Relaxed structures from a DFT study of the ligand transfer F* + Hacac → acac* + HF, which hands acac to a top Zr atom (originally bonded to 5 F and 3 O) on fluorinated monoclinic ZrO2(-111), with 18.0 F per nm²

They can include metastable forms and reference structures, such as a clean host or a free molecule. Learned potentials proposed many of the starting structures, and made any amorphous part.

A slab (C5F48H8O50Zr36), relaxed in r2SCAN+rVV10 with the first 48 atoms held:
147
Lattice="11.9703 0 0 -4.9808 11.1149 0 0 0 27.5" pbc="T T F"
F 9.416 1.998 6.005
F 3.769 5.708 6.004
F -1.879 9.416 6
F 6.556 1.361 6.582
F 0.907 5.067 6.582
F 7.224 8.771 6.582
F 2.499 2.951 6.812
F 8.819 6.657 6.812
F 3.168 10.36 6.813
F -0.054 2.424 6.918
F 6.268 6.127 6.92
F 0.618 9.832 6.919
F 1.662 0.015 7.116
F 7.983 3.722 7.116
F 2.332 7.427 7.116
F 10.669 0.321 7.457
F 5.018 4.027 7.456
F -0.633 7.733 7.457
Zr 9.733 2.516 7.792
Zr 4.082 6.221 7.793
Zr -1.568 9.925 7.79
O 4.276 0.652 7.855
O -1.375 4.358 7.854
O 4.945 8.062 7.856
Zr 6.382 0.217 8.083
Zr 0.73 3.923 8.081
Zr 7.05 7.628 8.082
Zr 3.832 2.529 8.253
Zr -1.818 6.235 8.253
Zr 4.502 9.94 8.254
F 8.421 0.907 8.529
F 2.77 4.612 8.528
F -2.88 8.319 8.529
Zr 0.496 0.382 8.725
Zr 6.815 4.087 8.724
Zr 1.165 7.793 8.724
F 1.828 2.098 8.913
F 8.149 5.802 8.914
F 2.499 9.507 8.915
O 5.924 2.207 8.965
O 0.273 5.912 8.964
O 6.593 9.617 8.966
O -0.662 2.122 9.224
O 5.658 5.827 9.225
O 0.008 9.533 9.225
O 8.57 3.279 9.473
O 2.92 6.984 9.473
O -2.73 10.69 9.473
O 3.854 2.958 10.201
O -1.795 6.678 10.191
O 4.52 10.375 10.219
O 1.009 3.947 10.512
O 7.319 7.661 10.522
O 6.672 0.248 10.551
O 0.222 0.291 10.845
O 6.549 3.988 10.84
O 0.894 7.702 10.841
Zr -0.089 5.723 11.122
Zr 5.548 2.027 11.151
Zr 6.21 9.445 11.173
O 4.246 0.467 11.312
Zr -0.279 2.369 11.328
O -1.409 4.17 11.28
Zr 6.035 6.071 11.319
O 4.92 7.868 11.326
Zr 0.399 9.787 11.346
Zr 8.617 3.544 11.522
O 4.066 5.441 11.532
Zr 2.952 7.237 11.536
Zr -2.691 10.948 11.541
O 9.722 1.738 11.569
O -1.566 9.15 11.574
Zr -2.872 7.59 11.733
Zr 8.46 0.152 11.801
Zr 2.796 3.879 11.758
O 1.789 1.905 12.022
O 8.091 5.615 12.019
O 2.459 9.304 12.048
O 7.329 1.96 12.411
O 1.661 5.655 12.37
O -3.968 9.375 12.375
O 4.509 2.961 12.701
O -1.186 6.612 12.669
O 5.134 10.308 12.761
O -0.231 2.707 13.375
O 6.039 6.272 13.397
O 0.467 10.129 13.401
O 8.945 3.796 13.648
O 3.291 7.413 13.638
O 2.622 0.072 13.681
O 2.399 3.706 13.907
O -3.251 7.39 13.871
F 0.804 7.536 13.947
F 0.152 0.139 13.967
O 3.078 11.073 13.986
Zr 1.494 1.84 14.106
Zr 7.813 5.538 14.123
Zr 2.178 9.203 14.14
F 6.491 3.775 14.243
F -0.11 5.015 14.374
F 6.3 8.656 14.405
F 5.536 1.399 14.479
Zr 7.712 1.978 14.635
Zr -1.188 7.067 14.62
Zr 4.425 3.387 14.728
Zr 1.943 5.73 14.743
O 9.771 1.573 14.793
Zr -3.609 9.398 14.751
Zr 5.222 10.765 14.813
O -1.502 8.977 14.858
O 4.008 5.304 15.029
Zr -1.406 3.424 15.099
Zr 4.913 7.092 15.077
Zr -0.706 10.841 15.125
F 4.019 9.133 15.29
F 3.217 1.843 15.433
F -2.372 5.55 15.425
F 0.311 2.158 15.732
F 6.701 5.993 15.759
F 1.035 9.622 15.762
F 2.624 7.257 15.939
F 8.497 3.378 15.98
F 6.847 10.269 16.048
F 0.111 6.697 16.088
F -2.711 10.758 16.051
F -3.591 8.174 16.245
F 7.275 1.12 16.277
F 1.755 4.583 16.262
F 5.317 3.205 16.417
F 4.642 0.209 16.924
F -1.075 3.857 16.921
F 5.14 7.572 16.909
O 4.704 11.039 16.896
H 11.429 0.541 17.551
H 3.083 9.17 17.676
H 2.042 10.591 17.813
C 4.11 10.995 18.023
O -0.267 1.18 18.235
C 2.935 10.105 18.214
C 9.54 0.686 19.088
C 10.747 1.353 19.117
H 2.774 9.899 19.27
H -0.716 3.295 19.69
H 8.897 0.779 19.952
C -0.857 2.323 20.172
H 0.098 2.046 20.622
H 10.344 2.403 20.934

A slab (C5F48H8O50Zr36), relaxed in r2SCAN+rVV10 with the first 48 atoms held:
147
Lattice="11.9703 0 0 -4.9808 11.1149 0 0 0 27.5" pbc="T T F"
F 9.416 1.998 6.005
F 3.769 5.708 6.004
F -1.879 9.416 6
F 6.556 1.361 6.582
F 0.907 5.067 6.582
F 7.224 8.771 6.582
F 2.499 2.951 6.812
F 8.819 6.657 6.812
F 3.168 10.36 6.813
F -0.054 2.424 6.918
F 6.268 6.127 6.92
F 0.618 9.832 6.919
F 1.662 0.015 7.116
F 7.983 3.722 7.116
F 2.332 7.427 7.116
F 10.669 0.321 7.457
F 5.018 4.027 7.456
F -0.633 7.733 7.457
Zr 9.733 2.516 7.792
Zr 4.082 6.221 7.793
Zr -1.568 9.925 7.79
O 4.276 0.652 7.855
O -1.375 4.358 7.854
O 4.945 8.062 7.856
Zr 6.382 0.217 8.083
Zr 0.73 3.923 8.081
Zr 7.05 7.628 8.082
Zr 3.832 2.529 8.253
Zr -1.818 6.235 8.253
Zr 4.502 9.94 8.254
F 8.421 0.907 8.529
F 2.77 4.612 8.528
F -2.88 8.319 8.529
Zr 0.496 0.382 8.725
Zr 6.815 4.087 8.724
Zr 1.165 7.793 8.724
F 1.828 2.098 8.913
F 8.149 5.802 8.914
F 2.499 9.507 8.915
O 5.924 2.207 8.965
O 0.273 5.912 8.964
O 6.593 9.617 8.966
O -0.662 2.122 9.224
O 5.658 5.827 9.225
O 0.008 9.533 9.225
O 8.57 3.279 9.473
O 2.92 6.984 9.473
O -2.73 10.69 9.473
O 3.852 2.945 10.204
O -1.793 6.682 10.19
O 4.515 10.36 10.231
O 1 3.957 10.515
O 7.322 7.672 10.544
O 6.683 0.24 10.569
O 0.225 0.299 10.843
O 6.544 3.972 10.836
O 0.896 7.707 10.847
Zr 5.557 2.024 11.166
Zr -0.124 5.74 11.159
Zr 6.21 9.454 11.188
O 4.251 0.476 11.324
Zr -0.284 2.38 11.316
O -1.425 4.163 11.268
Zr 6.038 6.069 11.298
O 4.927 7.864 11.356
Zr 0.412 9.789 11.359
Zr 8.614 3.515 11.516
O 4.054 5.44 11.496
Zr 2.95 7.237 11.523
O -1.558 9.17 11.548
Zr -2.683 10.966 11.531
O 9.725 1.723 11.571
Zr 2.801 3.88 11.743
Zr -2.838 7.597 11.739
Zr 8.47 0.125 11.845
O 1.77 1.93 12.02
O 8.091 5.59 11.982
O 2.48 9.277 12.088
O 7.332 1.937 12.445
O 1.648 5.656 12.374
O -3.946 9.416 12.39
O 4.528 2.982 12.713
O -1.225 6.593 12.706
O 5.163 10.322 12.778
O -0.23 2.789 13.38
O 5.995 6.151 13.372
O 0.526 10.175 13.393
O 3.271 7.339 13.635
O 2.587 0.135 13.671
O 8.932 3.755 13.656
O 8.637 7.382 13.811
O 2.417 3.726 13.91
F 0.721 7.522 14.034
O 3.098 11.034 14.049
F 0.151 0.175 14.058
Zr 1.485 1.881 14.102
Zr 7.809 5.511 14.055
Zr 2.151 9.151 14.193
F 6.335 8.591 14.316
F 6.526 3.746 14.394
F 5.524 1.419 14.503
F -0.126 5.144 14.512
O -1.502 9.07 14.543
Zr 1.976 5.757 14.644
Zr 7.753 1.931 14.669
Zr -3.586 9.405 14.662
O 9.821 1.557 14.783
Zr 4.429 3.397 14.757
Zr -1.319 7.139 14.764
Zr 5.242 10.743 14.881
Zr 4.959 7.069 15.028
Zr -1.4 3.451 15.076
O 4.008 5.316 15.08
Zr -0.713 10.872 15.102
F 4.065 9.051 15.219
F 3.189 1.855 15.439
F 9.504 5.492 15.396
F 6.779 6.107 15.723
F 0.337 2.261 15.752
F 0.968 9.65 15.766
F 2.397 7.391 15.855
F 6.872 10.053 16.045
F -2.691 10.684 16.031
F 8.615 3.271 16.059
F -3.094 8.031 16.1
F 7.233 1.121 16.312
F 1.716 4.763 16.264
F -0.291 7.009 16.376
F 5.21 3.207 16.495
F 4.594 0.212 16.917
F -0.97 4.081 16.872
F 5.028 7.437 16.899
O 4.605 10.921 16.861
H 3.279 8.859 17.667
H 2.021 10.104 17.77
H -0.7 2.717 17.876
O 10.9 1.817 17.986
C 3.974 10.857 17.964
C 2.981 9.772 18.178
C 9.947 1.804 18.888
C 9.107 0.721 18.967
H 9.391 3.807 19.17
H 2.841 9.577 19.24
H 8.425 0.674 19.803
C 9.821 2.994 19.766
H -1.17 3.328 20.113
H 9.167 2.803 20.613

A slab (C5F48H8O50Zr36), relaxed in r2SCAN+rVV10 with the first 48 atoms held:
147
Lattice="11.9703 0 0 -4.9808 11.1149 0 0 0 27.5" pbc="T T F"
F 9.416 1.998 6.005
F 3.769 5.708 6.004
F -1.879 9.416 6
F 6.556 1.361 6.582
F 0.907 5.067 6.582
F 7.224 8.771 6.582
F 2.499 2.951 6.812
F 8.819 6.657 6.812
F 3.168 10.36 6.813
F -0.054 2.424 6.918
F 6.268 6.127 6.92
F 0.618 9.832 6.919
F 1.662 0.015 7.116
F 7.983 3.722 7.116
F 2.332 7.427 7.116
F 10.669 0.321 7.457
F 5.018 4.027 7.456
F -0.633 7.733 7.457
Zr 9.733 2.516 7.792
Zr 4.082 6.221 7.793
Zr -1.568 9.925 7.79
O 4.276 0.652 7.855
O -1.375 4.358 7.854
O 4.945 8.062 7.856
Zr 6.382 0.217 8.083
Zr 0.73 3.923 8.081
Zr 7.05 7.628 8.082
Zr 3.832 2.529 8.253
Zr -1.818 6.235 8.253
Zr 4.502 9.94 8.254
F 8.421 0.907 8.529
F 2.77 4.612 8.528
F -2.88 8.319 8.529
Zr 0.496 0.382 8.725
Zr 6.815 4.087 8.724
Zr 1.165 7.793 8.724
F 1.828 2.098 8.913
F 8.149 5.802 8.914
F 2.499 9.507 8.915
O 5.924 2.207 8.965
O 0.273 5.912 8.964
O 6.593 9.617 8.966
O -0.662 2.122 9.224
O 5.658 5.827 9.225
O 0.008 9.533 9.225
O 8.57 3.279 9.473
O 2.92 6.984 9.473
O -2.73 10.69 9.473
O 3.853 2.953 10.2
O -1.794 6.681 10.191
O 4.518 10.37 10.221
O 1.007 3.954 10.516
O 7.322 7.666 10.529
O 6.675 0.24 10.554
O 0.222 0.293 10.845
O 6.546 3.981 10.839
O 0.897 7.704 10.843
Zr -0.106 5.733 11.139
Zr 5.553 2.024 11.153
Zr 6.216 9.447 11.17
O 4.25 0.468 11.315
Zr -0.283 2.375 11.329
O -1.416 4.167 11.268
Zr 6.037 6.07 11.311
O 4.923 7.869 11.331
Zr 0.402 9.784 11.355
Zr 8.614 3.534 11.522
O 4.059 5.443 11.523
Zr 2.955 7.244 11.528
Zr -2.688 10.957 11.54
O 9.724 1.731 11.577
O -1.564 9.157 11.571
Zr 2.796 3.876 11.746
Zr -2.856 7.589 11.741
Zr 8.456 0.141 11.811
O 1.777 1.917 12.022
O 8.089 5.609 12.002
O 2.463 9.293 12.072
O 7.327 1.945 12.42
O 1.658 5.662 12.381
O -3.96 9.388 12.381
O 4.511 2.964 12.697
O -1.191 6.603 12.686
O 5.14 10.314 12.759
O -0.218 2.763 13.383
O 6.02 6.227 13.385
O 0.481 10.123 13.408
O 8.94 3.791 13.64
O 3.296 7.4 13.641
O 2.618 0.113 13.666
O 2.413 3.714 13.906
O -3.282 7.381 13.856
F 0.144 0.161 13.978
F 0.769 7.513 14.035
O 3.083 11.053 14.005
Zr 1.49 1.855 14.115
Zr 7.808 5.52 14.099
Zr 2.162 9.182 14.181
F 6.495 3.76 14.25
F 6.298 8.618 14.34
F 5.521 1.397 14.476
F -0.113 5.095 14.485
Zr 7.706 1.957 14.655
Zr 4.433 3.391 14.725
Zr 1.986 5.737 14.665
Zr -1.252 7.094 14.69
Zr -3.625 9.401 14.716
O 9.774 1.58 14.779
O -1.531 9.026 14.763
Zr 5.214 10.777 14.799
O 4.018 5.312 15.049
Zr -1.416 3.443 15.097
Zr 4.938 7.093 15.06
Zr -0.727 10.857 15.125
F 4.043 9.135 15.317
F 3.209 1.865 15.443
F -2.425 5.522 15.424
F 0.297 2.148 15.741
F 6.718 6.023 15.745
F 1.005 9.655 15.777
F 2.504 7.324 15.89
F 8.481 3.352 15.982
F 6.81 10.165 16.018
F -2.76 10.779 16.017
F 1.711 4.7 16.249
F -3.49 8.15 16.206
F 7.244 1.09 16.283
F -0.203 6.901 16.3
F 5.319 3.198 16.415
O 9.718 0.03 16.918
F 4.573 0.199 16.937
F -1.102 3.82 16.925
F 5.091 7.509 16.915
H 11.29 0.868 17.461
H 3.234 8.914 17.641
H 2.309 10.419 17.633
C 4.375 10.651 18.046
C 3.109 9.88 18.137
O -0.102 1.003 18.239
H 2.836 9.694 19.173
C 5.15 10.83 19.207
C 11.33 0.396 19.265
H 4.788 10.383 20.119
H 1.165 0.116 20.313
C 0.166 0.517 20.501
H 0.291 1.573 20.747
H 6.698 11.108 21.335

A slab (C5F47H7O50Zr36), relaxed in r2SCAN+rVV10 with the first 48 atoms held:
145
Lattice="11.9703 0 0 -4.9808 11.1149 0 0 0 27.5" pbc="T T F"
F 9.416 1.998 6.005
F 3.769 5.708 6.004
F -1.879 9.416 6
F 6.556 1.361 6.582
F 0.907 5.067 6.582
F 7.224 8.771 6.582
F 2.499 2.951 6.812
F 8.819 6.657 6.812
F 3.168 10.36 6.813
F -0.054 2.424 6.918
F 6.268 6.127 6.92
F 0.618 9.832 6.919
F 1.662 0.015 7.116
F 7.983 3.722 7.116
F 2.332 7.427 7.116
F 10.669 0.321 7.457
F 5.018 4.027 7.456
F -0.633 7.733 7.457
Zr 9.733 2.516 7.792
Zr 4.082 6.221 7.793
Zr -1.568 9.925 7.79
O 4.276 0.652 7.855
O -1.375 4.358 7.854
O 4.945 8.062 7.856
Zr 6.382 0.217 8.083
Zr 0.73 3.923 8.081
Zr 7.05 7.628 8.082
Zr 3.832 2.529 8.253
Zr -1.818 6.235 8.253
Zr 4.502 9.94 8.254
F 8.421 0.907 8.529
F 2.77 4.612 8.528
F -2.88 8.319 8.529
Zr 0.496 0.382 8.725
Zr 6.815 4.087 8.724
Zr 1.165 7.793 8.724
F 1.828 2.098 8.913
F 8.149 5.802 8.914
F 2.499 9.507 8.915
O 5.924 2.207 8.965
O 0.273 5.912 8.964
O 6.593 9.617 8.966
O -0.662 2.122 9.224
O 5.658 5.827 9.225
O 0.008 9.533 9.225
O 8.57 3.279 9.473
O 2.92 6.984 9.473
O -2.73 10.69 9.473
O 3.849 2.92 10.207
O -1.812 6.662 10.202
O 4.51 10.348 10.229
O 1.005 3.939 10.513
O 7.3 7.681 10.533
O 6.682 0.234 10.57
O 0.22 0.29 10.844
O 6.545 3.974 10.837
O 0.882 7.681 10.831
Zr 5.581 2.003 11.124
Zr -0.127 5.738 11.153
Zr 6.192 9.444 11.19
Zr -0.286 2.356 11.319
O -1.394 4.161 11.298
Zr 6.023 6.065 11.326
Zr 0.392 9.755 11.341
O 4.275 0.451 11.359
O 9.716 1.749 11.443
O 4.903 7.86 11.365
Zr 8.624 3.555 11.547
O 4.031 5.408 11.504
Zr 2.945 7.214 11.515
O -1.598 9.148 11.501
Zr -2.694 10.94 11.532
Zr 2.766 3.849 11.732
Zr 8.479 0.172 11.826
Zr -2.879 7.599 11.752
O 1.792 1.897 12.045
O 8.057 5.641 11.983
O 2.442 9.244 12.052
O 7.341 1.978 12.419
O 1.623 5.632 12.391
O -3.989 9.399 12.397
O 4.533 2.955 12.689
O -1.172 6.668 12.718
O 5.12 10.35 12.79
O -0.209 2.632 13.416
O 5.954 6.176 13.387
O 0.326 9.799 13.417
O 2.673 0.059 13.635
O 9.114 4.046 13.639
O 3.24 7.301 13.653
O 2.464 3.668 13.908
O -3.298 7.403 13.869
O 2.869 10.968 13.879
F 0.099 0.151 14.07
O 9.467 1.636 14.094
F 6.575 3.729 14.072
Zr 7.784 5.548 14.105
Zr 2.119 9.085 14.142
Zr 1.53 1.767 14.162
F 5.521 1.134 14.262
F 6.243 8.494 14.289
F 0.748 7.38 14.354
F -0.18 5.045 14.524
Zr 4.543 3.333 14.623
Zr 2.03 5.629 14.649
Zr 7.542 1.808 14.68
Zr -1.338 7.003 14.749
Zr -3.83 9.373 14.802
Zr 5.011 10.952 14.817
Zr -1.419 3.222 15.033
O -1.714 8.947 15.047
O 4.071 5.179 15.122
Zr 4.886 7.069 15.13
Zr -0.801 10.715 15.064
F 3.997 9.173 15.292
F 3.367 1.834 15.414
F 9.297 5.684 15.591
F 0.703 2.634 15.755
F 6.61 5.882 15.761
F 1.084 9.75 15.774
F 8.527 3.123 15.935
F 2.699 7.203 15.939
F -3.088 10.986 15.891
F 5.901 2.642 16.049
F 6.431 10.095 16.038
F 8.285 0.522 16.132
F 10.694 1.384 16.096
F 8.099 8.185 16.298
F 1.671 4.894 16.368
O -0.506 6.847 16.603
O -1.13 4.127 16.859
F 5.143 7.533 16.948
F -0.623 11.112 16.925
C -0.208 6.72 17.85
C -0.7 4.28 18.046
H 1.316 8.153 18.064
H -0.297 8.806 18.263
H 0.118 2.377 18.416
C 0.333 7.946 18.499
C -0.321 5.529 18.558
H 10.407 2.533 18.878
C -0.603 3.052 18.885
H -0.012 5.555 19.592
H 0.434 7.833 19.575
H -0.297 3.266 19.905

A slab (C5F48H8O50Zr36), relaxed in r2SCAN+rVV10 with the first 48 atoms held:
147
Lattice="11.9703 0 0 -4.9808 11.1149 0 0 0 27.5" pbc="T T F"
F 9.416 1.998 6.005
F 3.769 5.708 6.004
F -1.879 9.416 6
F 6.556 1.361 6.582
F 0.907 5.067 6.582
F 7.224 8.771 6.582
F 2.499 2.951 6.812
F 8.819 6.657 6.812
F 3.168 10.36 6.813
F -0.054 2.424 6.918
F 6.268 6.127 6.92
F 0.618 9.832 6.919
F 1.662 0.015 7.116
F 7.983 3.722 7.116
F 2.332 7.427 7.116
F 10.669 0.321 7.457
F 5.018 4.027 7.456
F -0.633 7.733 7.457
Zr 9.733 2.516 7.792
Zr 4.082 6.221 7.793
Zr -1.568 9.925 7.79
O 4.276 0.652 7.855
O -1.375 4.358 7.854
O 4.945 8.062 7.856
Zr 6.382 0.217 8.083
Zr 0.73 3.923 8.081
Zr 7.05 7.628 8.082
Zr 3.832 2.529 8.253
Zr -1.818 6.235 8.253
Zr 4.502 9.94 8.254
F 8.421 0.907 8.529
F 2.77 4.612 8.528
F -2.88 8.319 8.529
Zr 0.496 0.382 8.725
Zr 6.815 4.087 8.724
Zr 1.165 7.793 8.724
F 1.828 2.098 8.913
F 8.149 5.802 8.914
F 2.499 9.507 8.915
O 5.924 2.207 8.965
O 0.273 5.912 8.964
O 6.593 9.617 8.966
O -0.662 2.122 9.224
O 5.658 5.827 9.225
O 0.008 9.533 9.225
O 8.57 3.279 9.473
O 2.92 6.984 9.473
O -2.73 10.69 9.473
O 3.853 2.978 10.188
O -1.804 6.667 10.225
O 4.525 10.364 10.201
O 6.655 0.243 10.508
O 1.001 3.96 10.531
O 7.347 7.65 10.562
O 0.229 0.279 10.84
O 6.548 4.002 10.842
O 0.892 7.707 10.844
Zr 5.543 2.025 11.13
Zr -0.109 5.748 11.179
Zr 6.226 9.433 11.157
O 4.236 0.46 11.273
Zr -0.28 2.366 11.306
O -1.396 4.165 11.335
O 4.919 7.88 11.311
Zr 0.389 9.783 11.327
Zr 6.053 6.082 11.357
O 9.716 1.735 11.522
Zr 8.604 3.536 11.525
Zr 2.961 7.253 11.541
Zr -2.685 10.941 11.522
O 4.087 5.454 11.575
O -1.574 9.141 11.584
Zr 8.448 0.171 11.743
Zr 2.79 3.891 11.74
Zr -2.839 7.551 11.826
O 1.777 1.9 12.012
O 2.447 9.33 12.024
O 8.116 5.589 12.082
O 7.304 1.947 12.361
O 1.689 5.691 12.378
O -3.97 9.361 12.425
O 4.45 2.899 12.672
O 5.186 10.374 12.701
O -1.174 6.617 12.769
O -0.281 2.537 13.382
O 6.124 6.43 13.408
O 0.443 10.157 13.39
O 2.635 0.066 13.649
O 8.935 3.647 13.618
O 3.293 7.524 13.669
O 8.067 0.013 13.904
O 2.375 3.692 13.864
F 6.41 3.827 13.976
O -3.235 7.367 14.024
F 0.816 7.579 13.992
Zr 1.506 1.818 14.103
Zr 2.168 9.268 14.117
Zr 7.801 5.473 14.179
F 0.186 0.066 14.258
F 5.549 1.398 14.442
F 0.014 4.944 14.38
F 6.208 8.818 14.495
Zr 7.633 2.046 14.651
Zr 4.412 3.402 14.664
Zr 2.029 5.72 14.742
Zr -3.578 9.376 14.67
Zr 5.108 10.812 14.727
O 4.12 5.331 14.803
Zr -1.094 7.064 14.843
O -1.507 8.982 14.916
Zr -1.369 3.378 15.024
O 9.668 1.613 15.061
Zr 4.932 7.166 15.136
Zr -0.72 10.866 15.091
F -2.26 5.371 15.178
F 3.238 1.843 15.405
F 3.894 9.28 15.441
F 0.407 2.326 15.743
F 8.101 3.676 15.835
F 6.675 6.003 15.776
F 1.016 9.629 15.757
F 2.892 7.107 16.025
F -2.799 10.808 15.995
F 0.483 6.554 16.065
F 7.38 1.027 16.249
F 2.111 4.488 16.233
F 5.485 3.194 16.256
F 7.919 8.565 16.32
F 5.983 10.627 16.424
F 4.633 0.295 16.87
F -1.263 3.843 16.878
O -1.897 7.018 16.9
F 5.232 7.6 16.963
H 9.116 5.48 17.455
H -0.172 8.771 17.663
H -1.629 9.752 17.903
O 8.332 5.301 18.011
C -1.977 7.674 17.997
C -1.101 8.85 18.224
C 8.189 6.259 18.89
C -2.924 7.338 18.975
H 6.125 6.311 19.172
H -0.879 8.976 19.283
C 7.014 6.08 19.769
H -3.04 8.01 19.813
H 6.932 5.042 20.091
H 7.044 6.751 20.623

A slab (C5F48H8O50Zr36), relaxed in r2SCAN+rVV10 with the first 48 atoms held:
147
Lattice="11.9703 0 0 -4.9808 11.1149 0 0 0 27.5" pbc="T T F"
F 9.416 1.998 6.005
F 3.769 5.708 6.004
F -1.879 9.416 6
F 6.556 1.361 6.582
F 0.907 5.067 6.582
F 7.224 8.771 6.582
F 2.499 2.951 6.812
F 8.819 6.657 6.812
F 3.168 10.36 6.813
F -0.054 2.424 6.918
F 6.268 6.127 6.92
F 0.618 9.832 6.919
F 1.662 0.015 7.116
F 7.983 3.722 7.116
F 2.332 7.427 7.116
F 10.669 0.321 7.457
F 5.018 4.027 7.456
F -0.633 7.733 7.457
Zr 9.733 2.516 7.792
Zr 4.082 6.221 7.793
Zr -1.568 9.925 7.79
O 4.276 0.652 7.855
O -1.375 4.358 7.854
O 4.945 8.062 7.856
Zr 6.382 0.217 8.083
Zr 0.73 3.923 8.081
Zr 7.05 7.628 8.082
Zr 3.832 2.529 8.253
Zr -1.818 6.235 8.253
Zr 4.502 9.94 8.254
F 8.421 0.907 8.529
F 2.77 4.612 8.528
F -2.88 8.319 8.529
Zr 0.496 0.382 8.725
Zr 6.815 4.087 8.724
Zr 1.165 7.793 8.724
F 1.828 2.098 8.913
F 8.149 5.802 8.914
F 2.499 9.507 8.915
O 5.924 2.207 8.965
O 0.273 5.912 8.964
O 6.593 9.617 8.966
O -0.662 2.122 9.224
O 5.658 5.827 9.225
O 0.008 9.533 9.225
O 8.57 3.279 9.473
O 2.92 6.984 9.473
O -2.73 10.69 9.473
O 3.857 2.976 10.19
O -1.803 6.664 10.221
O 4.522 10.363 10.202
O 6.658 0.249 10.516
O 1.002 3.962 10.529
O 7.345 7.649 10.555
O 0.226 0.275 10.84
O 6.548 3.999 10.844
O 0.892 7.704 10.844
Zr 5.544 2.028 11.14
Zr -0.104 5.743 11.17
Zr 6.223 9.433 11.155
O 4.234 0.462 11.268
Zr -0.283 2.365 11.31
O -1.396 4.164 11.335
O 4.921 7.877 11.316
Zr 0.387 9.785 11.328
Zr 6.053 6.078 11.358
O 9.708 1.738 11.521
Zr 8.605 3.54 11.528
Zr 2.963 7.252 11.539
Zr -2.686 10.943 11.522
O 4.087 5.452 11.57
O -1.577 9.141 11.574
Zr 8.446 0.172 11.746
Zr 2.795 3.883 11.74
Zr -2.844 7.55 11.812
O 1.769 1.904 11.999
O 2.446 9.327 12.022
O 8.114 5.587 12.076
O 7.308 1.958 12.382
O 1.691 5.685 12.38
O -3.974 9.353 12.422
O 4.458 2.897 12.687
O 5.18 10.375 12.698
O -1.176 6.614 12.757
O -0.304 2.509 13.383
O 6.132 6.417 13.411
O 0.451 10.172 13.383
O 2.62 0.087 13.637
O 8.946 3.694 13.643
O 3.287 7.524 13.665
O 8.062 0.01 13.908
O 2.366 3.673 13.852
F 6.415 3.808 14.039
O -3.236 7.345 14.008
F 0.816 7.569 13.991
Zr 1.486 1.812 14.096
Zr 2.16 9.265 14.115
Zr 7.81 5.477 14.188
F 0.174 0.05 14.254
F -0.023 4.901 14.318
F 5.536 1.392 14.49
F 6.184 8.805 14.476
Zr 7.636 2.034 14.664
Zr 4.393 3.39 14.693
Zr 2.021 5.69 14.711
Zr -3.6 9.362 14.66
Zr 5.1 10.802 14.726
O 4.117 5.322 14.757
Zr -1.107 7.076 14.8
O -1.529 8.994 14.773
O 9.666 1.608 15.054
Zr -1.379 3.387 15.056
Zr 4.918 7.151 15.127
Zr -0.75 10.855 15.094
F -2.272 5.43 15.321
F 3.224 1.813 15.425
F 3.875 9.274 15.444
F 0.401 2.321 15.743
F 0.966 9.564 15.739
F 6.657 5.959 15.783
F 8.143 3.628 15.888
F 0.477 6.42 16.014
F 2.875 7.071 16.014
F -2.828 10.762 15.98
F 2.177 4.434 16.2
F 7.357 1.003 16.251
F 5.434 3.203 16.308
F 7.899 8.494 16.283
F 5.982 10.606 16.417
F 4.533 0.091 16.93
F -1.233 3.795 16.915
O -1.583 7.463 16.907
F 5.217 7.595 16.946
H 0.003 8.361 17.475
H 8.874 5.177 17.652
H 8.036 6.734 17.694
C -1.839 6.844 18.005
C 8.828 6.146 18.155
O 0.682 8.32 18.175
C -0.917 6.811 19.065
C 0.294 7.474 19.095
H 8.602 5.963 19.203
H 2.198 6.888 19.757
H -1.17 6.203 19.921
C 1.283 7.308 20.184
H 1.547 8.285 20.594
H 0.915 6.655 20.969
